Relaxed point defects in CdZnMg6O8 (Fm-3m)

Each is one defect in a periodic cell, named by the atoms that it adds and removes. Nearby atoms may have rearranged, and its site needn't be the most stable one. Unless it was free, the lattice is the bulk crystal's, which may come from another functional.

Zn in place of one O atom (Cd6Mg36O47Zn7, charge -2, atomic moments summing to 1.1 μB), loosely relaxed in r2SCAN:
96
Lattice="8.6017 -4.3009 4.3009 8.6017 4.3009 -4.3009 4.3009 8.6017 4.3009" pbc="T T T"
Mg 6.449 4.283 -2.146
O 10.717 6.549 -2.052
Mg 10.76 8.628 -2.108
Mg 10.624 4.318 -1.957
O 8.51 4.304 -1.949
Zn 4.485 -0.003 0.002
Mg 10.758 2.121 0.013
O 12.914 2.065 0.01
O 4.447 2.186 -0.007
Mg 6.486 2.177 -0.011
O 8.608 2.217 0.017
Mg 15.049 2.166 -0.007
O 6.52 4.298 -0.003
Cd 12.893 4.298 0.027
O 15.12 4.353 0.042
Mg 6.459 6.407 -0.028
O 8.588 6.381 0.016
Mg 10.731 6.492 0.034
O 12.895 6.525 0.016
Mg 15.028 6.453 -0.01
Zn 12.865 8.546 -0.015
O 10.82 8.603 0.002
O 12.811 10.548 -0.005
Mg 10.75 10.746 0.016
Zn 8.564 4.314 0.053
O 10.662 4.298 0.05
Mg 10.762 0.019 2.116
O 12.91 0.01 2.056
Mg 4.278 2.1 2.094
O 10.754 2.145 2.136
Mg 12.91 2.142 2.138
Mg 17.189 2.139 2.139
Mg 8.6 2.153 2.141
Mg 6.43 4.265 2.108
O 8.595 4.283 2.075
Mg 10.727 4.309 2.146
Mg 15.059 4.309 2.143
O 17.197 4.341 2.078
O 6.415 6.35 2.051
O 10.784 6.439 2.138
Mg 12.9 6.459 2.146
O 8.748 8.606 2.114
Mg 10.787 8.61 2.122
O 12.909 8.583 2.082
O 10.774 10.757 2.143
Mg 12.897 10.768 2.132
O 4.46 0.004 2.192
Mg 6.49 0.008 2.184
O 8.603 0.027 2.219
O 6.484 2.161 2.161
O 15.041 2.159 2.15
O 4.287 4.283 2.218
O 12.903 4.299 2.218
Mg 8.578 6.506 2.199
O 15.054 6.463 2.154
Mg 17.21 6.461 2.157
Mg 15.059 8.587 2.178
O 17.215 8.59 2.234
Mg 8.59 10.703 2.198
O 15.035 10.669 2.232
O 10.818 4.257 4.246
Zn 12.869 4.297 4.24
O 14.966 4.306 4.243
Mg 10.629 -1.952 4.313
O 8.504 -1.932 4.307
Cd 12.901 0.031 4.295
Zn 8.568 0.059 4.304
O 10.665 0.056 4.294
O 8.602 2.081 4.301
Mg 10.758 2.156 4.291
O 12.896 2.222 4.259
O 6.362 4.248 4.301
Cd 8.592 4.272 4.302
Cd 17.202 4.305 4.269
Mg 6.323 6.255 4.282
O 8.76 6.408 4.295
Mg 10.79 6.416 4.29
O 12.904 6.381 4.271
Mg 15.063 6.484 4.28
O 17.211 6.544 4.288
Cd 4.312 8.607 4.293
Zn 6.642 8.602 4.299
O 10.735 8.602 4.299
Cd 12.931 8.601 4.3
O 15.146 8.603 4.297
Zn 17.222 8.605 4.296
O 19.305 8.604 4.297
O 12.805 4.293 6.23
Mg 14.929 4.287 6.252
O 10.74 2.149 6.441
Mg 10.748 4.306 6.434
Mg 8.593 6.507 6.394
O 15.026 6.538 6.362
Mg 12.887 2.16 6.461
O 10.776 6.448 6.453
Mg 12.894 6.435 6.466

Zn in place of one O atom (Cd6Mg36O47Zn7, charge -4), loosely relaxed in r2SCAN:
96
Lattice="8.6017 -4.3009 4.3009 8.6017 4.3009 -4.3009 4.3009 8.6017 4.3009" pbc="T T T"
Cd 8.792 4.583 -4.118
Zn 10.599 6.63 -2.329
O 6.443 2.169 -2.165
Mg 8.549 2.183 -2.166
O 10.764 2.178 -2.138
Mg 10.835 4.22 -2.078
O 8.308 4.151 -1.939
Mg 8.335 6.148 -1.845
Mg 11.072 8.884 -1.841
Mg 2.471 1.841 -0.283
O 4.474 1.927 -0.316
Cd 8.79 8.421 -0.28
O 10.84 0.031 -0.016
Zn 12.909 0 0.019
O 14.982 0.043 0.014
Mg 6.445 2.141 -0.022
Mg 10.729 2.145 0.031
O 12.873 2.068 0.002
O 8.567 2.204 0.02
Mg 14.954 2.176 0.017
Cd 12.825 4.317 -0.014
O 14.976 4.297 0.005
O 6.336 4.239 0.064
Zn 8.534 4.229 0.074
O 10.635 4.207 0.094
Mg 10.834 6.382 0.082
Mg 15.14 6.355 0.08
O 13.028 6.56 0.132
Zn 12.976 8.638 0.059
O 12.95 10.892 0.052
Cd 4.036 4.091 0.211
O 8.309 6.243 0.152
O 10.966 8.904 0.162
O 4.426 -0.131 2.043
O 16.822 4.662 2.01
O 8.65 8.551 2.012
O 8.578 0 2.109
Mg 10.714 0.005 2.084
O 12.862 -0.017 2.093
O 10.742 2.22 2.082
O 8.567 4.282 2.098
Mg 14.953 4.284 2.126
O 10.765 6.44 2.124
O 6.443 6.466 2.132
Mg 8.549 6.469 2.12
Mg 17.188 6.54 2.133
Mg 10.729 8.658 2.126
O 12.92 8.676 2.093
Mg 6.538 -0.079 2.247
Mg 14.899 -0.057 2.223
O 6.444 2.131 2.172
Mg 8.603 2.061 2.24
Mg 12.832 2.097 2.205
O 14.939 2.105 2.197
Mg 6.444 4.323 2.162
Mg 10.729 4.272 2.157
O 12.873 4.3 2.234
Mg 12.931 6.476 2.171
O 14.979 6.586 2.193
Mg 15.048 8.64 2.157
O 17.196 8.644 2.245
Mg 4.415 2.031 2.272
O 4.473 4.616 2.375
O 8.22 -2.008 3.94
O 10.612 0.339 3.962
O 6.666 8.44 3.997
Mg 15.108 6.407 4.242
Mg 6.429 6.477 4.246
O 8.62 6.51 4.228
O 10.698 8.551 4.216
O 8.578 2.192 4.301
Mg 10.713 2.217 4.296
O 12.862 2.209 4.319
Cd 8.606 4.334 4.313
O 10.84 4.317 4.271
Zn 12.909 4.283 4.302
O 14.982 4.288 4.26
Mg 10.747 6.446 4.264
O 12.894 6.358 4.26
O 17.219 6.525 4.264
Zn 8.675 8.544 4.266
Cd 12.907 8.591 4.268
Mg 14.898 2.079 4.359
O 6.397 4.388 4.353
Mg 19.421 6.613 4.354
Zn 9.188 -0.607 4.909
Mg 15.12 4.248 6.29
O 10.677 6.41 6.317
O 15.084 6.417 6.334
Mg 17.263 6.392 6.293
O 12.918 4.339 6.378
Mg 8.63 6.432 6.428
Mg 12.886 6.469 6.364
O 10.783 2.268 6.487
Mg 12.962 2.309 6.511
Mg 10.808 4.36 6.497

Zn in place of one O atom (Cd6Mg36O47Zn7, charge +1, atomic moments summing to 0.7 μB), loosely relaxed in r2SCAN:
96
Lattice="8.6017 -4.3009 4.3009 8.6017 4.3009 -4.3009 4.3009 8.6017 4.3009" pbc="T T T"
Mg 12.877 2.16 -2.153
Mg 8.589 2.146 -2.145
O 8.609 4.293 -2.084
O 10.739 6.452 -2.141
Mg 10.731 4.315 -2.004
Cd 8.679 0.007 0.011
Mg 10.767 2.137 0.01
O 12.912 2.057 -0.008
Mg 15.089 2.108 -0.003
O 4.35 2.202 0.008
Mg 6.548 2.249 -0.017
O 8.618 2.234 0.001
O 6.549 4.306 -0.028
Zn 8.605 4.314 0.005
O 10.672 4.303 0.029
O 15.158 4.299 0.023
O 8.585 6.377 -0.001
Mg 15.062 6.433 0.013
Mg 10.719 6.451 0.032
O 12.87 6.507 0.019
Zn 12.833 8.534 0.009
Cd 8.589 8.602 0.015
O 10.789 8.576 0.029
O 12.82 10.59 0.014
Cd 12.925 4.281 0.05
Zn 4.721 0.285 0.27
Mg 8.595 -2.145 2.147
Mg 10.771 0.009 2.139
O 12.913 -0.004 2.06
Mg 15.083 -0.004 2.099
O 6.454 2.122 2.131
O 10.748 2.147 2.137
Mg 12.902 2.146 2.132
O 15.053 2.14 2.127
Mg 17.199 2.142 2.132
Mg 6.438 4.257 2.113
O 8.574 4.301 2.077
Mg 10.721 4.304 2.142
Mg 15.071 4.293 2.133
O 17.218 4.297 2.08
O 6.38 6.389 2.082
O 15.065 6.447 2.149
Mg 17.22 6.446 2.142
Mg 10.8 8.591 2.144
O 12.915 8.583 2.081
Mg 12.878 -2.149 2.161
O 4.341 0.005 2.19
O 8.622 0 2.237
Mg 4.276 2.186 2.201
Mg 8.613 2.154 2.16
O 4.278 4.286 2.235
O 12.874 4.308 2.221
Mg 19.34 4.318 2.17
Mg 12.907 6.446 2.152
Mg 8.525 6.455 2.157
O 10.704 6.469 2.172
Mg 15.069 8.553 2.185
O 17.211 8.605 2.223
O 10.741 10.72 2.169
O 15.021 10.723 2.153
Mg 6.55 -0.012 2.256
O 8.392 8.59 2.264
Zn 7.063 8.278 3.997
Mg 15.049 2.115 4.237
Zn 12.84 4.307 4.235
O 14.959 4.297 4.183
O 8.613 -2.08 4.289
Mg 10.743 -2.005 4.314
Zn 8.618 0.013 4.319
O 10.684 0.026 4.296
Cd 12.921 0.067 4.294
O 8.605 2.083 4.296
Mg 10.738 2.16 4.289
O 12.884 2.251 4.272
O 6.348 4.18 4.294
Cd 8.589 4.318 4.302
O 10.788 4.328 4.274
Mg 6.234 6.108 4.332
Mg 10.804 6.439 4.29
O 12.916 6.379 4.284
Mg 15.072 6.479 4.255
O 17.214 6.523 4.303
Mg 19.359 6.466 4.304
O 8.378 6.563 4.294
Cd 4.562 8.56 4.257
O 10.804 8.564 4.27
O 15.167 8.595 4.297
Zn 17.256 8.596 4.298
O 19.378 8.592 4.287
Mg 14.847 4.328 6.112
O 12.826 4.315 6.292
O 10.745 2.145 6.441
Mg 12.865 2.144 6.438
O 15.027 6.449 6.423
O 10.742 6.473 6.422
Mg 10.758 4.302 6.46

Zn in place of one O atom (Cd6Mg36O47Zn7, charge -1, atomic moments summing to 1.9 μB), relaxed in r2SCAN:
96
Lattice="8.6017 -4.3009 4.3009 8.6017 4.3009 -4.3009 4.3009 8.6017 4.3009" pbc="T T T"
Mg 6.446 4.286 -2.149
O 10.721 6.548 -2.053
Mg 10.754 8.632 -2.108
O 8.528 4.305 -1.991
Mg 10.638 4.317 -1.942
O 4.405 2.134 -0.003
Mg 10.759 2.122 0.016
O 12.913 2.071 0.006
Mg 6.485 2.173 -0.01
O 8.606 2.223 0.013
Mg 15.047 2.162 -0.006
O 6.518 4.287 -0.011
Zn 8.567 4.311 0.043
Cd 12.899 4.299 0.011
O 15.12 4.336 0.024
Mg 6.453 6.407 -0.032
O 8.588 6.38 0.013
Mg 10.736 6.491 0.034
O 12.896 6.522 0.009
Mg 15.036 6.453 -0.008
O 10.819 8.611 0.012
Zn 12.868 8.557 -0.011
O 12.83 10.592 -0.006
Mg 10.747 10.749 0.013
O 10.666 4.302 0.052
O 4.415 0.002 2.134
Mg 10.762 0.022 2.117
O 12.91 0.007 2.064
Mg 4.275 2.121 2.117
O 10.753 2.147 2.139
Mg 12.907 2.147 2.141
Mg 8.6 2.153 2.145
O 15.044 2.156 2.149
Mg 17.192 2.152 2.148
Mg 6.435 4.265 2.109
O 8.595 4.29 2.078
Mg 10.736 4.307 2.147
Mg 15.055 4.307 2.142
O 17.195 4.331 2.076
O 6.42 6.352 2.052
O 10.773 6.445 2.144
Mg 12.901 6.455 2.146
Mg 10.787 8.61 2.125
O 12.908 8.586 2.076
O 10.767 10.754 2.147
Mg 12.901 10.758 2.143
Mg 6.487 0.007 2.179
O 8.602 0.021 2.223
O 6.472 2.156 2.154
O 4.287 4.286 2.22
O 12.9 4.3 2.215
Mg 8.576 6.483 2.178
O 15.054 6.46 2.151
Mg 17.208 6.458 2.152
O 8.707 8.603 2.165
Mg 15.06 8.583 2.177
O 17.214 8.594 2.228
Mg 8.585 10.722 2.178
O 15.038 10.671 2.23
O 14.967 4.303 4.241
O 8.524 -1.98 4.303
Mg 10.645 -1.937 4.311
Zn 8.57 0.048 4.303
Cd 12.902 0.017 4.297
O 10.666 0.058 4.297
O 8.599 2.084 4.3
Mg 10.754 2.157 4.292
O 12.894 2.223 4.269
O 6.365 4.247 4.298
Cd 8.598 4.288 4.301
O 10.819 4.275 4.263
Zn 12.871 4.297 4.251
Cd 17.203 4.303 4.282
Mg 6.338 6.241 4.283
Mg 10.788 6.421 4.292
O 12.903 6.377 4.278
O 8.716 6.465 4.297
Mg 15.063 6.483 4.277
O 17.211 6.536 4.291
Zn 6.64 8.603 4.298
Zn 8.823 8.601 4.299
O 10.753 8.602 4.298
Cd 12.943 8.601 4.299
O 15.151 8.603 4.297
Zn 17.219 8.604 4.297
O 19.3 8.604 4.297
Mg 14.945 4.289 6.236
O 12.825 4.297 6.28
O 10.743 2.151 6.444
Mg 12.891 2.151 6.448
Mg 10.746 4.305 6.438
Mg 8.589 6.484 6.417
O 10.768 6.451 6.45
O 15.031 6.536 6.365
Mg 12.898 6.448 6.453
Cd 12.898 4.305 8.596

Zn in place of one O atom (Cd6Mg36O47Zn7, charge -3, atomic moments summing to 0.6 μB), relaxed in r2SCAN:
96
Lattice="8.6017 -4.3009 4.3009 8.6017 4.3009 -4.3009 4.3009 8.6017 4.3009" pbc="T T T"
Cd 8.702 4.495 -4.177
Zn 10.617 6.613 -2.316
O 10.753 2.167 -2.139
Mg 10.803 4.202 -2.065
O 8.365 4.152 -1.976
Mg 8.338 6.155 -1.862
Mg 2.434 1.93 -0.296
O 4.455 1.959 -0.284
Cd 8.696 8.491 -0.182
O 10.837 0.026 -0.019
Zn 12.907 0.006 0.013
O 14.975 0.024 0.007
Mg 6.45 2.137 -0.02
Mg 10.734 2.142 0.031
O 12.881 2.069 0.001
O 8.567 2.206 0.011
Mg 14.974 2.182 -0.003
O 6.39 4.26 0.046
Cd 12.843 4.317 -0.014
O 15.012 4.294 0.009
Zn 12.965 8.624 0.039
O 12.927 10.827 0.042
Zn 8.548 4.231 0.07
O 10.64 4.204 0.1
O 8.382 6.287 0.14
Mg 10.811 6.374 0.1
Mg 15.138 6.369 0.066
O 13.015 6.555 0.123
O 10.904 8.786 0.1
Cd 4.102 4.141 0.168
O 4.406 -0.114 2.049
O 8.582 -0.002 2.118
Mg 10.711 0.025 2.082
O 12.876 -0.013 2.088
O 10.746 2.211 2.091
O 8.568 4.295 2.095
Mg 14.979 4.302 2.118
O 16.891 4.63 2.063
O 10.754 6.443 2.136
O 6.451 6.488 2.149
Mg 8.555 6.467 2.141
Mg 17.184 6.539 2.126
O 8.627 8.563 2.081
Mg 10.73 8.637 2.129
O 12.902 8.659 2.079
O 10.744 10.749 2.118
Mg 12.853 10.762 2.138
Mg 6.534 -0.064 2.234
Mg 14.92 -0.06 2.2
O 6.451 2.138 2.167
Mg 8.601 2.063 2.237
Mg 12.854 2.11 2.192
O 14.964 2.108 2.194
Mg 6.455 4.326 2.167
Mg 10.734 4.271 2.16
O 12.883 4.3 2.233
Mg 12.929 6.469 2.168
O 14.993 6.561 2.186
Mg 15.047 8.632 2.15
O 17.197 8.64 2.241
Mg 4.431 2.05 2.266
O 4.467 4.595 2.35
Mg 2.449 4.59 2.377
O 8.277 -2.059 3.954
O 10.639 0.311 3.981
O 6.606 8.504 4.109
Mg 15.092 6.427 4.25
O 8.599 6.524 4.244
O 10.691 8.562 4.23
O 8.583 2.18 4.305
Mg 10.711 2.212 4.276
O 12.877 2.214 4.314
Cd 8.604 4.334 4.31
O 10.837 4.318 4.275
Zn 12.906 4.287 4.295
O 14.975 4.294 4.277
O 6.394 4.375 4.345
O 12.895 6.361 4.26
Mg 6.431 6.477 4.266
Mg 10.742 6.453 4.271
O 17.219 6.531 4.275
Mg 19.395 6.568 4.338
Zn 8.659 8.567 4.282
Cd 12.902 8.594 4.267
Mg 14.925 2.102 4.359
Zn 9.18 -0.612 4.902
Mg 15.093 4.266 6.335
O 10.685 6.418 6.336
O 15.08 6.424 6.339
Mg 17.258 6.415 6.314
O 12.918 4.328 6.373
Mg 8.626 6.437 6.432
Mg 12.878 6.475 6.355
O 10.78 2.257 6.48
Mg 12.961 2.293 6.491
Mg 10.792 4.352 6.478

One Cd vacancy (Cd12Mg78O104Zn13, charge -2), relaxed in r2SCAN:
207
Lattice="12.9026 0 -4.3009 4.3009 -12.9026 0 0 4.3009 -12.9026" pbc="T T T"
O 12.891 -8.602 -15.129
Mg 15.144 -8.602 -15.144
Mg 12.917 -6.464 -15.067
O 15.055 -6.452 -15.054
O 10.753 -6.448 -15.054
Mg 10.754 -4.305 -15.053
Mg 15.066 -4.315 -15.067
O 10.751 -2.153 -15.052
Mg 12.905 -2.146 -15.059
Mg 10.766 0.015 -15.066
O 12.902 -0.011 -15.127
Mg 8.616 2.164 -15.066
O 10.754 2.151 -15.056
Mg 12.903 2.241 -15.144
O 12.903 -4.299 -14.976
O 8.601 -0.002 -14.977
O 6.531 -8.602 -12.903
Zn 8.562 -8.6 -12.903
O 10.678 -8.602 -12.901
Cd 12.915 -8.601 -12.918
O 15.127 -8.601 -12.892
Mg 6.36 -6.543 -12.902
O 8.613 -6.525 -12.903
Mg 10.749 -6.457 -12.906
Mg 15.066 -6.465 -12.918
O 4.301 -6.372 -12.903
O 12.903 -6.372 -12.903
Zn 4.301 -4.341 -12.901
O 6.378 -4.29 -12.903
Cd 8.589 -4.314 -12.903
O 10.826 -4.298 -12.901
Zn 12.905 -4.299 -12.906
O 14.977 -4.3 -12.901
O 4.303 -2.224 -12.903
Mg 6.444 -2.156 -12.902
O 12.903 -2.223 -12.9
O 8.602 -2.077 -12.902
Mg 10.752 -2.148 -12.906
O 2.075 -0.012 -12.903
Cd 4.286 0.012 -12.902
O 6.524 -0.002 -12.903
Zn 8.6 0.003 -12.905
O 10.673 0 -12.903
Cd 12.902 0.015 -12.915
O 8.601 2.073 -12.903
Mg 2.06 2.241 -12.903
O 4.312 2.224 -12.902
Mg 6.447 2.157 -12.905
Mg 10.765 2.165 -12.917
O 12.903 2.226 -12.891
Mg 6.36 -8.602 -10.844
O 8.613 -8.602 -10.827
Mg 10.747 -8.601 -10.76
Mg 15.059 -8.604 -10.757
Mg 4.301 -6.543 -10.844
O 6.451 -6.452 -10.753
Mg 8.587 -6.465 -10.766
Mg 12.905 -6.451 -10.755
O 10.755 -6.448 -10.752
O 4.301 -4.29 -10.826
Mg 6.438 -4.316 -10.766
Mg 10.751 -4.3 -10.75
O 12.903 -4.301 -10.826
Mg 4.298 -2.154 -10.758
Mg 8.601 -2.153 -10.751
O 10.749 -2.151 -10.755
Mg 2.136 0.014 -10.765
Mg 6.449 0.002 -10.752
O 8.599 -0.002 -10.826
O 6.455 2.149 -10.751
Mg 8.607 2.15 -10.754
O 2.15 2.152 -10.753
Mg 4.286 2.163 -10.766
O 10.749 2.151 -10.753
O 4.301 -8.602 -10.673
O 12.9 -8.602 -10.68
O 15.052 -6.45 -10.75
O 8.601 -4.301 -10.676
O 2.15 -2.15 -10.749
O 6.452 -2.148 -10.749
Mg 12.902 -2.143 -10.747
O 4.301 0 -10.673
Mg 10.758 0.003 -10.749
O 12.903 -0.002 -10.679
Mg 15.067 -10.765 -8.588
O 12.901 -10.676 -8.603
Zn 4.303 -8.602 -8.642
O 6.378 -8.602 -8.591
Cd 8.589 -8.602 -8.615
O 10.826 -8.601 -8.602
Zn 12.905 -8.604 -8.604
O 14.976 -8.602 -8.603
O 4.301 -6.525 -8.591
Mg 6.438 -6.465 -8.617
O 12.901 -6.525 -8.605
Mg 15.053 -6.453 -8.598
O 8.602 -6.375 -8.603
Mg 10.75 -6.45 -8.603
Cd 4.301 -4.314 -8.615
O 6.529 -4.302 -8.602
Zn 8.602 -4.301 -8.602
O 10.676 -4.3 -8.602
Cd 12.904 -4.288 -8.589
Mg 6.454 -2.152 -8.601
O 8.602 -2.227 -8.601
Mg 2.151 -2.149 -8.606
O 4.303 -2.077 -8.599
Mg 10.766 -2.137 -8.587
O 12.903 -2.077 -8.613
O 2.228 0 -8.601
Zn 4.298 0.002 -8.6
O 6.378 -0.001 -8.602
Cd 8.615 0.001 -8.589
O 10.826 0 -8.613
Zn 12.901 0 -8.561
O 4.302 2.073 -8.601
Mg 2.137 2.163 -8.616
Mg 6.451 2.15 -8.602
O 6.455 -10.753 -6.451
Mg 8.598 -10.752 -6.45
O 10.75 -10.751 -6.453
O 15.054 -10.754 -6.45
O 4.301 -8.6 -6.525
Mg 6.446 -8.605 -6.455
Mg 10.755 -8.604 -6.452
O 12.903 -8.602 -6.531
Mg 4.302 -6.459 -6.457
O 10.752 -6.454 -6.455
O 15.054 -6.452 -6.455
Mg 8.603 -6.449 -6.453
Mg 2.151 -4.301 -6.452
Mg 6.453 -4.302 -6.454
O 8.603 -4.301 -6.529
O 2.152 -2.152 -6.454
O 6.449 -2.154 -6.452
O 10.753 -2.15 -6.451
O 4.304 0 -6.524
O 12.903 0 -6.531
Mg 0 2.15 -6.451
Mg 12.918 -10.765 -6.438
O 8.605 -8.6 -6.378
Mg 15.068 -8.616 -6.438
O 6.455 -6.451 -6.449
Mg 12.906 -6.448 -6.446
O 4.302 -4.301 -6.378
Mg 10.767 -4.286 -6.438
O 12.903 -4.312 -6.378
Mg 4.299 -2.151 -6.449
Mg 8.617 -2.137 -6.438
Mg 12.903 -2.059 -6.36
Mg 2.145 0.002 -6.447
Mg 6.457 -0.001 -6.444
O 8.591 0.001 -6.378
Mg 10.844 -0.001 -6.36
O 4.301 -10.828 -4.312
Mg 6.439 -10.767 -4.287
Mg 10.757 -10.758 -4.299
O 12.892 -10.826 -4.302
Mg 15.144 -10.843 -4.301
O 8.603 -10.675 -4.301
Cd 4.302 -8.617 -4.289
O 6.531 -8.602 -4.301
Zn 8.604 -8.604 -4.299
O 10.68 -8.599 -4.301
Cd 12.918 -8.614 -4.302
O 15.129 -8.59 -4.301
Mg 6.452 -6.454 -4.299
O 8.602 -6.525 -4.301
O 4.301 -6.379 -4.304
Mg 10.76 -6.446 -4.302
O 12.901 -6.378 -4.301
O 2.228 -4.302 -4.302
Zn 4.299 -4.303 -4.298
O 6.378 -4.304 -4.303
Cd 8.615 -4.288 -4.301
O 10.826 -4.312 -4.3
Zn 12.904 -4.261 -4.303
O 4.301 -2.23 -4.301
O 12.903 -2.23 -4.301
Mg 2.138 -2.137 -4.286
Mg 6.455 -2.145 -4.298
O 8.591 -2.077 -4.301
Mg 10.844 -2.059 -4.302
O 2.077 -0.001 -4.312
Cd 4.289 -0.001 -4.286
O 6.525 0 -4.303
Zn 8.642 -0.002 -4.301
O 10.673 0 -4.301
O 8.603 -8.6 -2.228
Mg 8.602 -6.451 -2.151
O 6.453 -6.448 -2.152
O 4.301 -4.302 -2.228
Mg 6.45 -4.297 -2.151
O 6.452 -2.154 -2.15
Mg 6.451 0 -2.151
Mg 4.301 -10.843 -2.06
O 6.451 -10.753 -2.149
Mg 8.588 -10.766 -2.138
O 4.302 -8.591 -2.077
Mg 6.438 -8.617 -2.138
Mg 4.299 -6.456 -2.145
Mg 2.138 -4.287 -2.137
O 2.149 -2.149 -2.15
Mg 4.287 -2.138 -2.136
Mg 2.06 0 -2.06
O 4.313 0 -2.075
Mg 2.151 -6.451 0
